Relaxed structures from a DFT study of a Si dangling bond (backed by three Si, a centre of the Pb family) near the interface of Si2N2O on Si(001)

They can include metastable forms and reference structures, such as a clean host or a free molecule. Learned potentials proposed many of the starting structures, and made any amorphous part.

A reaction's end (H10N50O26Si161), relaxed in r2SCAN:
247
Lattice="11.5491 0 0 0 11.5491 0 -0.0578 0.2343 28.0609" pbc="T T T"
O 7.36 7.471 0.109
N 11.335 0.216 0.166
N 3.511 3.321 0.355
Si 9.503 3.899 0.718
Si 6.545 11.473 0.672
Si 1.391 0.322 0.89
Si 5.109 3.689 0.919
Si 5.894 7.624 0.868
Si 1.376 7.759 0.904
Si 9.709 0.086 0.983
Si 10.489 7.799 0.988
Si 2.085 4.011 1.138
Si 1.909 9.799 2.036
Si 5.826 1.801 2.103
Si 9.633 5.861 2.074
Si 5.97 9.636 2.099
Si 9.537 2.051 2.248
Si 5.593 5.7 2.183
Si 9.768 9.664 2.25
Si 1.682 2.075 2.409
Si 1.933 5.972 2.36
Si 7.655 5.807 3.44
Si 3.908 9.751 3.377
Si 3.819 1.909 3.481
Si 7.636 1.981 3.588
Si 11.485 5.768 3.593
Si 7.797 9.61 3.567
Si 0.105 9.74 3.613
Si 11.371 2.034 3.739
Si 3.836 5.921 3.687
Si 3.845 3.874 4.864
Si 7.684 3.931 4.891
Si 7.695 7.696 4.908
Si -0.003 7.758 4.913
Si 3.878 7.889 4.912
Si 3.841 11.588 4.883
Si 7.711 11.574 4.907
Si 11.525 0.068 5.009
Si 11.488 3.941 5.043
Si 5.756 3.933 6.243
Si 1.939 0.066 6.293
Si 5.771 0.055 6.253
Si 1.94 3.889 6.265
Si 9.554 3.931 6.331
Si 9.617 7.743 6.292
Si 1.937 7.78 6.268
Si 5.782 7.797 6.295
Si 9.592 11.59 6.33
Si 1.937 1.994 7.647
Si 5.777 2.006 7.603
Si 1.953 5.821 7.606
Si 5.75 5.837 7.633
Si 9.595 1.991 7.66
Si 9.601 5.835 7.685
Si 1.914 9.692 7.653
Si 5.778 9.718 7.66
Si 9.592 9.67 7.679
Si -0.005 1.998 8.991
Si 3.863 2.023 8.987
Si 7.673 2.004 9.008
Si 0.026 5.797 8.977
Si 3.837 5.814 9.008
Si 7.665 5.83 9.023
Si -0.005 9.687 9.017
Si 3.846 9.709 9.018
Si 7.675 9.717 9.05
Si 0.021 7.717 10.318
Si 3.844 7.747 10.33
Si -0.002 0.092 10.357
Si 3.855 0.126 10.356
Si 7.677 0.117 10.401
Si 0.012 3.897 10.393
Si 3.836 3.904 10.413
Si 7.68 3.9 10.409
Si 7.664 7.761 10.355
Si 9.632 7.723 11.636
Si 9.631 0.105 11.721
Si 1.932 0.165 11.712
Si 5.742 7.718 11.705
Si 1.934 7.758 11.69
Si 5.744 0.13 11.763
Si 1.912 3.899 11.81
Si 5.753 3.882 11.788
Si 9.63 3.892 11.76
Si 1.924 9.746 12.944
Si 9.642 9.654 12.94
Si 5.706 9.676 12.97
Si 5.783 5.811 13.12
Si 1.943 5.872 13.112
Si 9.596 5.854 13.062
Si 5.741 2.011 13.248
Si 9.673 1.981 13.174
Si 1.912 1.996 13.253
Si 7.676 9.539 14.184
Si 3.79 9.704 14.33
Si 0.019 9.835 14.269
Si 11.514 5.994 14.392
Si 7.751 1.943 14.525
Si 3.88 5.808 14.498
Si 7.712 5.76 14.492
Si -0.009 2.037 14.68
Si 3.811 1.989 14.701
Si 7.667 11.365 15.568
Si 3.795 7.809 15.71
Si 7.607 7.755 15.72
Si 0.001 8.009 15.656
Si 0.053 4.18 15.843
Si 7.871 3.867 15.942
Si 3.814 11.446 15.905
Si 11.453 11.501 15.936
Si 3.847 4.013 16.068
Si 9.566 8.266 16.869
Si 5.865 10.696 16.889
Si 1.874 7.874 17.073
Si 5.664 8.178 17.059
Si 9.367 11.139 17.144
Si 5.922 3.668 17.227
Si 1.857 4.651 17.321
Si 1.842 11.111 17.251
Si 9.831 4.434 17.355
O 9.248 1.021 17.972
N 1.716 6.31 18.017
N 1.921 9.45 17.975
N 9.113 9.617 18.034
N 6.082 2.196 18.275
Si 9.783 6.631 18.412
O 5.322 7.267 18.427
O 1.63 3.527 18.501
N 1.948 0.663 18.598
O 10.366 3.425 18.583
N 6.308 4.694 18.63
Si 6.173 0.494 18.724
N 8.265 7.189 19.037
Si 1.743 2.208 19.416
H 10.081 3.765 19.442
Si 5.496 5.977 19.421
Si 8.864 1.478 19.468
Si 6.621 3.266 19.523
Si 8.311 8.872 19.455
N 11.041 7.081 19.597
N 4.871 11.206 19.593
Si 3.331 0.34 19.708
Si 1.126 6.563 19.664
Si 1.675 9.457 19.679
H 7.909 6.689 19.845
N 7.515 0.481 19.871
O 6.824 9.387 19.923
N 3.376 2.035 19.995
N 8.208 3.013 20.011
N 4.1 5.141 19.999
O 0.101 9.675 20.037
N 2.12 7.91 20.333
O 10.114 1.142 20.445
N 2.541 10.625 20.602
Si 4.104 3.411 20.67
Si 10.859 8.415 20.703
Si 5.518 10.005 20.739
N 1.317 5.324 20.781
O 6.284 6.466 20.821
N 0.799 2.49 20.925
O 5.695 3.132 20.863
N 9.24 8.804 20.918
Si 2.983 5.476 21.24
H 9.589 5.866 21.308
N 4.739 8.579 21.427
Si 7.506 0.317 21.584
Si 10.849 2.034 21.587
H 8.948 6.056 21.626
Si 8.406 3.232 21.727
O 10.03 3.461 21.77
Si 1.324 3.903 21.778
Si 3.086 8.124 21.803
N 3.037 3.882 21.872
N 6.035 11.122 21.981
Si 5.919 7.44 22.1
H 7.65 4.37 22.221
O -0.03 8.165 22.173
Si 2.431 10.774 22.275
N 8.723 10.96 22.337
N 8.031 1.737 22.513
N 3.056 6.578 22.518
Si 8.698 9.28 22.469
N 7.189 8.452 22.737
O 3.621 11.719 22.73
O 1.08 11.418 22.83
N 2.596 9.253 22.979
Si 5.145 0.314 23.215
N 10.754 1.404 23.214
Si 9.14 0.69 23.415
N 5.173 2.026 23.38
H 6.051 2.525 23.426
N 0.799 4.252 23.435
N 5.389 6.377 23.462
H 6.831 8.757 23.644
Si 11.108 8.062 23.741
Si 0.817 1.071 23.888
O 7.953 6.056 23.882
N 9.744 9.115 23.908
N 2.202 2.113 23.955
Si 3.78 5.964 23.988
N 10.538 6.493 23.963
Si 3.877 2.593 24.298
N 3.498 4.303 24.434
Si 11.32 5.092 24.434
Si 6.527 5.954 24.617
Si 2.205 9.352 24.636
Si 1.892 3.666 24.662
Si 9.215 5.931 24.842
N 0.891 8.207 24.838
N 5.42 11.343 24.811
H 1.793 10.689 24.942
N 8.526 11.545 24.91
N 9.876 4.338 25.02
H 5.247 10.393 25.111
O 6.552 4.45 25.224
Si 9.215 10.015 25.28
N 3.218 6.774 25.409
O 0.571 0.7 25.45
O 3.468 9.289 25.728
O 6.434 7.095 25.784
N 0.677 5.525 25.88
Si 1.52 6.976 25.873
N 4.132 2.061 25.966
Si 5.421 0.957 26.068
N 6.867 1.938 26.143
O 8.086 9.168 26.104
N 9.797 1.721 26.321
N 1.637 3.229 26.332
O 8.916 6.661 26.263
O 10.423 10.471 26.282
Si 8.26 0.963 26.369
Si 9.767 3.415 26.448
Si 10.983 0.461 26.542
Si 6.88 3.606 26.598
Si 7.702 7.688 26.612
Si 3.56 7.939 26.646
Si 2.947 2.422 27.141
Si 0.803 4.408 27.258
N 8.374 3.865 27.366
N 1.997 7.67 27.387
O 5.451 11.64 27.458
O 5.789 4.226 27.576
H 10.028 8.18 27.638
N 10.794 3.966 27.696
O 4.721 8.023 27.732
O 2.413 1.002 27.785
N 8.147 0.272 28.005

A reaction's end (H10N50O26Si161), relaxed in r2SCAN:
247
Lattice="11.5491 0 0 0 11.5491 0 -0.0578 0.2343 28.0609" pbc="T T T"
O 7.352 7.463 0.11
N 11.323 0.227 0.179
N 3.498 3.336 0.362
Si 9.489 3.91 0.719
Si 6.534 11.483 0.685
Si 1.38 0.333 0.899
Si 5.099 3.7 0.923
Si 5.888 7.626 0.869
Si 1.363 7.768 0.909
Si 9.698 0.097 0.994
Si 10.478 7.807 0.99
Si 2.071 4.025 1.142
Si 1.9 9.808 2.038
Si 5.815 1.813 2.107
Si 9.623 5.87 2.075
Si 5.962 9.64 2.101
Si 5.584 5.708 2.188
Si 9.526 2.065 2.251
Si 9.758 9.672 2.253
Si 1.671 2.089 2.413
Si 1.922 5.983 2.366
Si 7.647 5.816 3.442
Si 3.9 9.759 3.377
Si 3.808 1.921 3.484
Si 7.626 1.993 3.59
Si 11.473 5.778 3.595
Si 7.788 9.618 3.569
Si 0.095 9.749 3.614
Si 11.36 2.047 3.741
Si 3.826 5.931 3.691
Si 3.833 0.049 4.881
Si 3.836 3.884 4.867
Si 7.677 3.942 4.893
Si 7.689 7.705 4.908
Si 11.536 7.768 4.912
Si 3.87 7.9 4.913
Si 7.703 11.584 4.906
Si 11.515 0.079 5.007
Si 11.479 3.952 5.046
Si 5.764 0.066 6.249
Si 5.749 3.943 6.244
Si 1.929 0.078 6.288
Si 1.931 3.901 6.266
Si 9.546 3.942 6.335
Si 1.927 7.791 6.265
Si 5.777 7.806 6.292
Si 9.61 7.754 6.293
Si 9.583 11.601 6.33
Si 1.928 2.003 7.644
Si 5.771 2.016 7.601
Si 1.945 5.835 7.605
Si 5.746 5.848 7.629
Si 1.903 9.705 7.646
Si 9.588 2.001 7.661
Si 9.595 5.847 7.686
Si 5.774 9.728 7.653
Si 9.584 9.681 7.678
Si -0.011 2.008 8.991
Si 3.856 2.031 8.98
Si 7.665 2.014 9.008
Si 0.019 5.81 8.978
Si 3.833 5.83 8.998
Si 7.659 5.842 9.023
Si -0.012 9.7 9.015
Si 3.84 9.72 8.999
Si 7.668 9.729 9.048
Si 3.85 0.128 10.34
Si 0.015 7.732 10.317
Si 3.838 7.766 10.315
Si -0.008 0.103 10.358
Si 7.673 0.127 10.401
Si 0.007 3.908 10.392
Si 3.831 3.919 10.395
Si 7.675 3.91 10.407
Si 7.656 7.774 10.352
Si 9.624 7.739 11.633
Si 9.625 0.119 11.726
Si 1.936 0.165 11.7
Si 5.729 7.742 11.695
Si 1.935 7.771 11.68
Si 5.733 0.134 11.754
Si 1.916 3.913 11.796
Si 5.742 3.896 11.774
Si 9.626 3.9 11.76
Si 9.635 9.667 12.943
Si 1.926 9.751 12.943
Si 5.704 9.691 12.977
Si 5.754 5.832 13.095
Si 1.944 5.886 13.099
Si 9.588 5.868 13.054
Si 1.937 2.003 13.222
Si 5.723 2.02 13.226
Si 9.675 1.993 13.183
Si 7.674 9.571 14.199
Si 3.787 9.712 14.338
Si 0.019 9.826 14.264
Si 7.678 5.803 14.45
Si 11.517 6.011 14.373
Si 7.717 1.972 14.505
Si 3.869 5.815 14.5
Si 0.039 2.034 14.648
Si 3.812 1.996 14.7
Si 7.666 11.396 15.591
Si 3.786 7.815 15.716
Si 7.594 7.768 15.714
Si -0.008 8.008 15.66
Si 0.073 4.198 15.81
Si 7.819 3.936 15.895
Si 3.815 11.454 15.913
Si 11.47 11.486 15.925
H 9.428 2.248 16.149
Si 3.838 4.018 16.077
H 10.056 2.004 16.476
Si 9.553 8.232 16.879
Si 5.863 10.699 16.902
Si 1.864 7.877 17.081
Si 5.656 8.179 17.064
Si 5.917 3.676 17.235
Si 9.37 11.083 17.169
Si 9.82 4.48 17.292
Si 1.842 4.658 17.325
Si 1.841 11.111 17.256
N 1.703 6.316 18.027
N 1.915 9.452 17.983
N 9.09 9.571 18.043
O 9.271 0.875 18.107
N 6.097 2.192 18.272
Si 9.78 6.615 18.435
O 5.327 7.258 18.428
O 10.296 3.444 18.508
O 1.598 3.526 18.495
N 1.932 0.665 18.605
N 6.325 4.688 18.645
Si 6.152 0.492 18.745
N 8.263 7.155 19.079
H 9.751 3.638 19.294
Si 1.728 2.213 19.419
Si 5.508 5.974 19.431
Si 8.845 1.409 19.547
Si 6.635 3.254 19.526
Si 8.293 8.842 19.479
N 11.023 7.06 19.631
N 4.849 11.204 19.611
Si 3.309 0.341 19.72
Si 1.116 6.561 19.677
Si 1.653 9.458 19.686
N 7.46 0.483 19.931
H 7.929 6.657 19.899
O 6.81 9.381 19.935
N 3.367 2.04 19.991
N 8.229 2.991 20.022
N 4.111 5.135 20.006
O 0.074 9.663 20.027
N 2.102 7.914 20.343
O 10.105 1.133 20.521
N 2.509 10.631 20.613
Si 4.11 3.407 20.675
Si 10.844 8.408 20.719
N 1.332 5.319 20.782
O 6.28 6.471 20.836
Si 5.503 10.001 20.754
N 0.793 2.495 20.938
O 5.702 3.115 20.862
N 9.223 8.791 20.945
Si 2.993 5.473 21.244
N 4.722 8.577 21.434
Si 7.463 0.324 21.639
Si 10.847 2.06 21.624
Si 8.408 3.243 21.745
O 10.024 3.483 21.81
Si 1.33 3.907 21.783
Si 3.069 8.126 21.812
N 3.045 3.88 21.88
N 6.001 11.109 22.016
Si 5.906 7.443 22.112
H 7.672 4.423 22.173
O -0.031 8.194 22.186
Si 2.402 10.775 22.286
N 8.697 10.97 22.363
N 8.012 1.756 22.544
N 3.045 6.578 22.523
Si 8.679 9.286 22.491
O 3.586 11.729 22.738
N 7.163 8.469 22.753
O 1.053 11.418 22.852
N 2.584 9.256 22.99
Si 5.106 0.31 23.238
N 10.743 1.423 23.248
Si 9.13 0.703 23.437
N 5.155 2.023 23.392
N 0.797 4.257 23.436
H 6.041 2.507 23.452
N 5.375 6.378 23.469
H 6.774 8.82 23.63
Si 11.094 8.069 23.749
Si 0.806 1.076 23.911
O 7.939 6.057 23.87
N 10.524 6.493 23.937
N 9.729 9.118 23.925
N 2.19 2.118 23.97
Si 3.767 5.968 23.995
Si 3.864 2.601 24.311
N 3.486 4.309 24.445
Si 11.309 5.096 24.425
Si 6.518 5.957 24.616
Si 2.191 9.355 24.647
Si 1.88 3.674 24.672
Si 9.203 5.936 24.826
N 0.874 8.213 24.848
N 5.386 11.345 24.833
N 8.511 11.551 24.928
N 9.865 4.345 25.016
H 1.782 10.692 24.954
H 5.206 10.398 25.141
O 6.543 4.453 25.223
Si 9.201 10.021 25.296
N 3.204 6.78 25.413
O 0.568 0.704 25.474
O 3.454 9.292 25.74
O 6.427 7.096 25.786
N 0.661 5.531 25.875
Si 1.506 6.98 25.878
N 4.121 2.075 25.979
Si 5.404 0.965 26.084
O 8.072 9.177 26.12
N 6.852 1.944 26.153
O 8.912 6.673 26.248
N 9.785 1.73 26.331
N 1.624 3.239 26.341
O 10.411 10.48 26.295
Si 8.248 0.972 26.383
Si 9.754 3.426 26.447
Si 10.971 0.469 26.556
Si 6.867 3.614 26.601
Si 7.694 7.69 26.612
Si 3.548 7.939 26.654
Si 2.934 2.435 27.151
Si 0.789 4.42 27.261
N 8.362 3.877 27.366
N 1.985 7.669 27.394
O 5.436 11.65 27.474
O 5.776 4.237 27.578
H 10.017 8.183 27.639
N 10.78 3.979 27.696
O 4.713 8.023 27.735
O 2.403 1.014 27.795
N 8.135 0.283 28.017

A reaction's end (H10N50O26Si161), relaxed in r2SCAN:
247
Lattice="11.5491 0 0 0 11.5491 0 -0.0578 0.2343 28.0609" pbc="T T T"
O 7.355 7.46 0.114
N 11.322 0.233 0.18
N 3.499 3.339 0.364
Si 9.492 3.914 0.723
Si 6.534 11.486 0.687
Si 1.38 0.337 0.902
Si 5.1 3.703 0.927
Si 5.889 7.628 0.872
Si 1.365 7.772 0.911
Si 9.698 0.1 0.998
Si 10.478 7.81 0.994
Si 2.073 4.028 1.147
Si 1.899 9.811 2.042
Si 5.815 1.815 2.111
Si 9.622 5.873 2.081
Si 5.963 9.643 2.103
Si 5.583 5.71 2.193
Si 9.525 2.068 2.255
Si 9.757 9.674 2.257
Si 1.671 2.091 2.418
Si 1.922 5.986 2.369
Si 7.645 5.817 3.448
Si 3.899 9.76 3.38
Si 3.808 1.922 3.488
Si 7.625 1.995 3.595
Si 11.473 5.779 3.6
Si 7.787 9.619 3.574
Si 0.094 9.751 3.619
Si 11.359 2.048 3.746
Si 3.825 5.931 3.695
Si 3.831 0.049 4.885
Si 3.834 3.885 4.873
Si 7.673 3.943 4.9
Si 7.684 7.706 4.915
Si 11.534 7.769 4.918
Si 3.868 7.9 4.917
Si 7.701 11.585 4.911
Si 11.512 0.08 5.012
Si 11.477 3.953 5.052
Si 1.927 0.077 6.293
Si 5.76 0.066 6.255
Si 1.929 3.9 6.273
Si 5.745 3.943 6.251
Si 9.543 3.942 6.34
Si 1.925 7.789 6.271
Si 5.771 7.806 6.299
Si 9.606 7.753 6.299
Si 9.58 11.6 6.336
Si 5.765 2.014 7.609
Si 1.942 5.833 7.612
Si 5.738 5.848 7.638
Si 1.925 2.001 7.651
Si 9.584 2 7.667
Si 9.59 5.846 7.693
Si 1.899 9.704 7.651
Si 5.767 9.729 7.66
Si 9.579 9.681 7.685
Si -0.015 2.006 8.996
Si 3.851 2.027 8.991
Si 7.66 2.012 9.015
Si 0.015 5.808 8.983
Si 3.826 5.825 9.012
Si 7.652 5.842 9.029
Si -0.016 9.696 9.018
Si 3.832 9.72 9.009
Si 7.661 9.726 9.053
Si 0.011 7.73 10.322
Si 3.829 7.766 10.325
Si -0.012 0.098 10.362
Si 3.841 0.126 10.358
Si 7.665 0.123 10.407
Si 0.001 3.905 10.397
Si 3.822 3.911 10.411
Si 7.665 3.909 10.412
Si 7.648 7.772 10.36
Si 9.619 7.737 11.636
Si 9.621 0.11 11.726
Si 1.922 0.165 11.718
Si 5.72 7.739 11.704
Si 1.926 7.77 11.691
Si 5.729 0.128 11.765
Si 1.903 3.906 11.811
Si 5.736 3.892 11.788
Si 9.617 3.903 11.76
Si 1.911 9.749 12.959
Si 5.708 9.684 12.993
Si 9.633 9.662 12.951
Si 5.742 5.832 13.106
Si 1.933 5.882 13.108
Si 9.581 5.869 13.056
Si 1.904 1.999 13.25
Si 5.718 2.012 13.238
Si 9.663 1.988 13.17
Si 7.682 9.544 14.216
Si 3.783 9.708 14.342
Si 0.006 9.822 14.289
Si 11.508 6.006 14.378
Si 7.726 1.938 14.501
Si 3.855 5.813 14.514
Si 7.669 5.802 14.451
Si -0.015 2.044 14.67
Si 3.799 1.994 14.707
Si 7.673 11.381 15.59
Si 3.788 7.818 15.725
Si -0.024 7.996 15.682
Si 7.809 3.896 15.845
Si 0.025 4.189 15.813
Si 7.634 7.756 15.752
Si 3.81 11.454 15.915
Si 11.45 11.51 15.932
Si 3.815 4.011 16.094
Si 5.864 10.696 16.893
Si 9.584 8.185 16.972
Si 1.861 7.883 17.08
Si 5.671 8.175 17.06
Si 5.918 3.683 17.22
Si 9.719 4.469 17.192
Si 9.386 11.14 17.158
Si 1.798 4.658 17.328
Si 1.832 11.122 17.256
O 9.296 1.018 18.023
N 1.712 6.317 18.03
N 1.907 9.466 17.986
H 9.973 3.356 18.147
N 9.133 9.629 18.051
N 6.106 2.202 18.266
O 5.311 7.269 18.431
O 1.473 3.526 18.5
N 1.93 0.676 18.61
N 6.325 4.699 18.637
Si 9.719 6.533 18.589
Si 6.168 0.501 18.723
N 8.199 7.251 19.052
Si 1.715 2.221 19.419
Si 5.497 5.984 19.422
Si 8.857 1.451 19.505
Si 6.629 3.265 19.516
Si 8.307 8.914 19.462
N 11.083 7.197 19.588
N 4.865 11.241 19.605
Si 3.324 0.37 19.709
Si 1.129 6.615 19.669
Si 1.676 9.494 19.691
N 7.496 0.502 19.9
H 9.087 4.389 19.872
H 7.81 6.808 19.878
O 6.822 9.434 19.946
N 3.36 2.076 19.97
N 8.24 3.023 20.021
N 4.095 5.148 19.994
O 9.51 5.294 20.048
O 0.119 9.765 20.087
N 2.129 7.945 20.344
O 10.115 1.167 20.481
H 10.264 5.163 20.638
N 2.558 10.653 20.617
Si 4.106 3.434 20.665
Si 10.873 8.487 20.712
Si 5.502 10.027 20.749
N 1.301 5.347 20.782
O 6.263 6.466 20.836
N 0.78 2.516 20.943
O 5.699 3.128 20.853
N 9.243 8.827 20.931
Si 2.977 5.497 21.235
N 4.738 8.595 21.435
Si 7.483 0.317 21.613
Si 10.844 2.051 21.631
Si 8.38 3.218 21.783
Si 1.331 3.922 21.789
Si 3.087 8.147 21.813
O 10.001 3.461 21.862
N 3.039 3.902 21.872
N 6.012 11.133 22.004
Si 5.912 7.452 22.108
H 7.643 4.396 22.207
O -0.024 8.224 22.189
Si 2.429 10.795 22.287
N 8.709 10.969 22.355
N 8.003 1.735 22.548
N 3.05 6.595 22.518
Si 8.691 9.284 22.482
N 7.181 8.462 22.747
O 3.604 0.205 22.751
O 1.074 11.434 22.843
N 2.602 9.275 22.993
Si 5.129 0.333 23.236
N 10.743 1.402 23.246
Si 9.129 0.688 23.442
N 5.164 2.047 23.394
N 0.797 4.269 23.439
H 6.044 2.536 23.481
N 5.379 6.39 23.469
H 6.816 8.778 23.647
Si 11.1 8.081 23.746
Si 0.813 1.078 23.912
O 7.941 6.055 23.868
N 10.529 6.5 23.93
N 9.729 9.121 23.928
N 2.19 2.131 23.968
Si 3.77 5.98 23.992
Si 3.866 2.61 24.313
N 3.487 4.32 24.442
Si 11.314 5.108 24.433
Si 6.52 5.962 24.617
Si 2.197 9.366 24.647
Si 1.882 3.685 24.675
Si 9.206 5.944 24.823
N 0.881 8.221 24.846
N 5.407 11.36 24.828
N 8.51 11.55 24.93
N 9.87 4.354 25.018
H 1.78 10.701 24.954
H 5.234 10.409 25.127
O 6.542 4.458 25.225
Si 9.204 10.022 25.3
N 3.208 6.791 25.412
O 0.571 0.713 25.475
O 3.457 9.304 25.742
O 6.434 7.102 25.784
N 0.665 5.542 25.879
Si 1.512 6.991 25.879
N 4.121 2.079 25.979
Si 5.408 0.972 26.086
O 8.074 9.181 26.128
N 6.855 1.951 26.154
O 8.919 6.681 26.244
N 9.786 1.736 26.327
N 1.627 3.249 26.342
O 10.415 10.485 26.294
Si 8.249 0.977 26.385
Si 9.756 3.432 26.449
Si 10.972 0.476 26.558
Si 6.869 3.62 26.605
Si 7.699 7.693 26.617
Si 3.552 7.95 26.654
Si 2.935 2.44 27.154
Si 0.791 4.427 27.266
N 8.364 3.884 27.367
N 1.99 7.678 27.395
O 5.438 11.656 27.474
O 5.777 4.241 27.582
H 10.017 8.186 27.643
N 10.782 3.984 27.698
O 4.719 8.028 27.733
O 2.401 1.019 27.795
N 8.136 0.287 28.018
